Relaxed structures: P4/nmm NdOCl(001) on I-42d CdSnP2(100)

4 cells of NdOCl(001) on 1 of CdSnP2(100), with [110] along [010]; the film is strained by +3.7% and +1.4% in the plane and −2.9% along its normal. The learned potential PET-MAD placed the film on the substrate, for up to three pairs of terminations. DFT then relaxed up to 6 Å on each side of the interface, with the rest of the substrate held and the rest of the film rigid, and the same atoms of each slab alone.

The interface (16 Cd, 24 Cl, 24 Nd, 24 O, 32 P and 16 Sn atoms), relaxed in r2SCAN+rVV10:
136
Lattice="5.9115 0 0 0 11.5636 0 0 0 57.6" pbc="T T F"
P 3.879 8.161 6.937
P 2.323 9.686 7.015
Sn 3.438 0.091 8.397
Sn 0.063 8.886 8.405
Cd 3.311 6.327 8.616
Cd 5.4 2.183 8.81
P 1.642 1.321 9.805
P 4.406 4.334 9.833
P 1.308 7.211 9.863
P 4.55 10.14 10.071
Sn 2.901 2.884 11.332
Cd 2.915 8.645 11.344
Cd 0.101 0.061 11.441
Sn 5.895 5.75 11.369
P 4.387 1.445 12.843
P 1.478 4.336 12.797
P 4.48 7.227 12.843
P 1.478 10.118 12.89
Sn 2.956 0 14.321
Cd 0 2.891 14.321
Cd 2.956 5.782 14.321
Sn 0 8.673 14.321
P 1.524 1.445 15.799
P 4.434 4.336 15.845
P 1.431 7.227 15.799
P 4.434 10.118 15.752
Cd 0 0 17.277
Sn 2.956 2.891 17.277
Sn 0 5.782 17.277
Cd 2.956 8.673 17.277
P 1.478 4.336 18.708
P 4.387 1.445 18.755
P 4.48 7.227 18.755
P 1.478 10.118 18.801
Sn 2.956 0 20.233
Cd 0 2.891 20.233
Cd 2.956 5.782 20.233
Sn 0 8.673 20.233
P 1.524 1.445 21.71
P 1.431 7.227 21.71
P 4.434 10.118 21.664
P 4.434 4.336 21.757
Cd 0 0 23.188
Sn 2.956 2.891 23.188
Sn 0 5.782 23.188
Cd 2.956 8.673 23.188
P 1.478 4.336 24.62
P 4.387 1.445 24.666
P 4.48 7.227 24.666
P 1.478 10.118 24.713
Cd 2.833 5.88 26.078
Sn 2.992 11.508 26.15
Cd 0.024 2.879 26.188
Sn 0.048 8.67 26.194
P 4.295 4.393 27.466
P 1.639 1.414 27.632
P 1.355 7.149 27.729
P 4.439 10.079 27.71
Cd 5.64 0.402 28.932
Cd 3.402 8.032 28.981
Sn 2.893 3.072 29.079
Sn 5.428 5.947 29.101
P 0.679 3.923 30.392
P 4.997 2.32 30.453
Cl 1.885 1.042 31.766
Cl 1.51 7.638 31.93
Cl 4.509 10.121 31.921
Cl 3.964 5.028 31.983
Nd 4.331 1.615 33.392
Nd 1.407 4.635 33.402
Nd 1.418 10.304 33.446
Nd 4.328 7.502 33.459
O 5.833 3.119 34.441
O 5.847 0.224 34.529
O 2.864 3.114 34.484
O 5.826 6.028 34.543
O 2.888 0.203 34.599
O 2.859 6.041 34.625
O 2.886 8.908 34.618
O 5.84 8.899 34.606
Nd 4.355 4.556 35.644
Nd 1.394 1.683 35.653
Nd 1.387 7.46 35.742
Nd 4.375 10.353 35.729
Cl 4.357 1.676 37.007
Cl 1.401 4.567 37.007
Cl 4.357 7.458 37.007
Cl 1.401 10.349 37.007
Cl 1.402 1.678 38.711
Cl 4.357 4.569 38.711
Cl 1.402 7.46 38.711
Cl 4.357 10.351 38.711
Nd 4.355 1.678 40.015
Nd 1.399 4.569 40.015
Nd 4.355 7.46 40.015
Nd 1.399 10.351 40.015
O 2.875 0.233 41.144
O 5.832 0.232 41.145
O 2.876 3.123 41.145
O 5.831 3.123 41.144
O 2.875 6.014 41.144
O 5.832 6.014 41.145
O 2.876 8.905 41.145
O 5.831 8.905 41.144
Nd 1.4 1.68 42.273
Nd 4.356 4.57 42.273
Nd 1.4 7.461 42.273
Nd 4.356 10.352 42.273
Cl 4.357 1.676 43.578
Cl 1.401 4.567 43.578
Cl 4.357 7.458 43.578
Cl 1.401 10.349 43.578
Cl 1.402 1.678 45.283
Cl 4.357 4.569 45.283
Cl 1.402 7.46 45.283
Cl 4.357 10.351 45.283
Nd 4.355 1.68 46.654
Nd 1.399 4.571 46.654
Nd 4.355 7.462 46.654
Nd 1.399 10.352 46.654
O 2.879 0.235 47.841
O 5.836 0.234 47.843
O 2.881 3.124 47.843
O 5.835 3.126 47.841
O 2.879 6.017 47.841
O 5.836 6.015 47.843
O 2.881 8.906 47.843
O 5.835 8.908 47.841
Nd 1.403 1.683 49.037
Nd 4.358 4.574 49.037
Nd 1.403 7.465 49.037
Nd 4.358 10.356 49.037
Cl 4.355 1.676 50.444
Cl 1.4 4.567 50.444
Cl 4.355 7.458 50.444
Cl 1.4 10.349 50.444

The strained slab of P4/nmm NdOCl(001) alone (24 Cl, 24 Nd and 24 O atoms), relaxed in r2SCAN+rVV10:
72
Lattice="5.9115 0 0 0 11.5636 0 0 0 32" pbc="T T F"
Cl 1.426 1.667 6.881
Cl 4.382 4.558 6.881
Cl 1.426 7.449 6.881
Cl 4.382 10.339 6.881
Nd 4.382 1.669 8.278
Nd 1.426 4.56 8.278
Nd 4.382 7.451 8.278
Nd 1.426 10.342 8.278
O 2.904 0.223 9.412
O 5.86 0.223 9.412
O 2.904 3.114 9.412
O 5.86 3.114 9.412
O 2.904 6.005 9.412
O 5.86 6.005 9.412
O 2.904 8.896 9.412
O 5.86 8.896 9.412
Nd 1.426 1.669 10.546
Nd 4.382 4.56 10.546
Nd 1.426 7.451 10.546
Nd 4.382 10.341 10.546
Cl 4.382 1.668 11.861
Cl 1.426 4.559 11.861
Cl 4.382 7.45 11.861
Cl 1.426 10.341 11.861
Cl 1.427 1.67 13.566
Cl 4.383 4.561 13.566
Cl 1.427 7.452 13.566
Cl 4.383 10.343 13.566
Nd 4.38 1.67 14.87
Nd 1.425 4.561 14.87
Nd 4.38 7.452 14.87
Nd 1.425 10.343 14.87
O 2.901 0.225 15.998
O 5.857 0.224 15.999
O 2.902 3.115 15.999
O 5.857 3.115 15.998
O 2.901 6.006 15.998
O 5.857 6.006 15.999
O 2.902 8.897 15.999
O 5.857 8.897 15.998
Nd 1.425 1.672 17.128
Nd 4.381 4.562 17.128
Nd 1.425 7.453 17.128
Nd 4.381 10.344 17.128
Cl 4.382 1.668 18.433
Cl 1.426 4.559 18.433
Cl 4.382 7.45 18.433
Cl 1.426 10.341 18.433
Cl 1.427 1.67 20.137
Cl 4.383 4.561 20.137
Cl 1.427 7.452 20.137
Cl 4.383 10.343 20.137
Nd 4.38 1.672 21.509
Nd 1.425 4.563 21.509
Nd 4.38 7.454 21.509
Nd 1.425 10.345 21.509
O 2.905 0.227 22.696
O 5.862 0.226 22.698
O 2.906 3.116 22.698
O 5.86 3.118 22.696
O 2.905 6.009 22.696
O 5.862 6.007 22.698
O 2.906 8.898 22.698
O 5.86 8.9 22.696
Nd 1.428 1.675 23.892
Nd 4.384 4.566 23.892
Nd 1.428 7.457 23.892
Nd 4.384 10.348 23.892
Cl 4.381 1.668 25.299
Cl 1.425 4.559 25.299
Cl 4.381 7.45 25.299
Cl 1.425 10.341 25.299
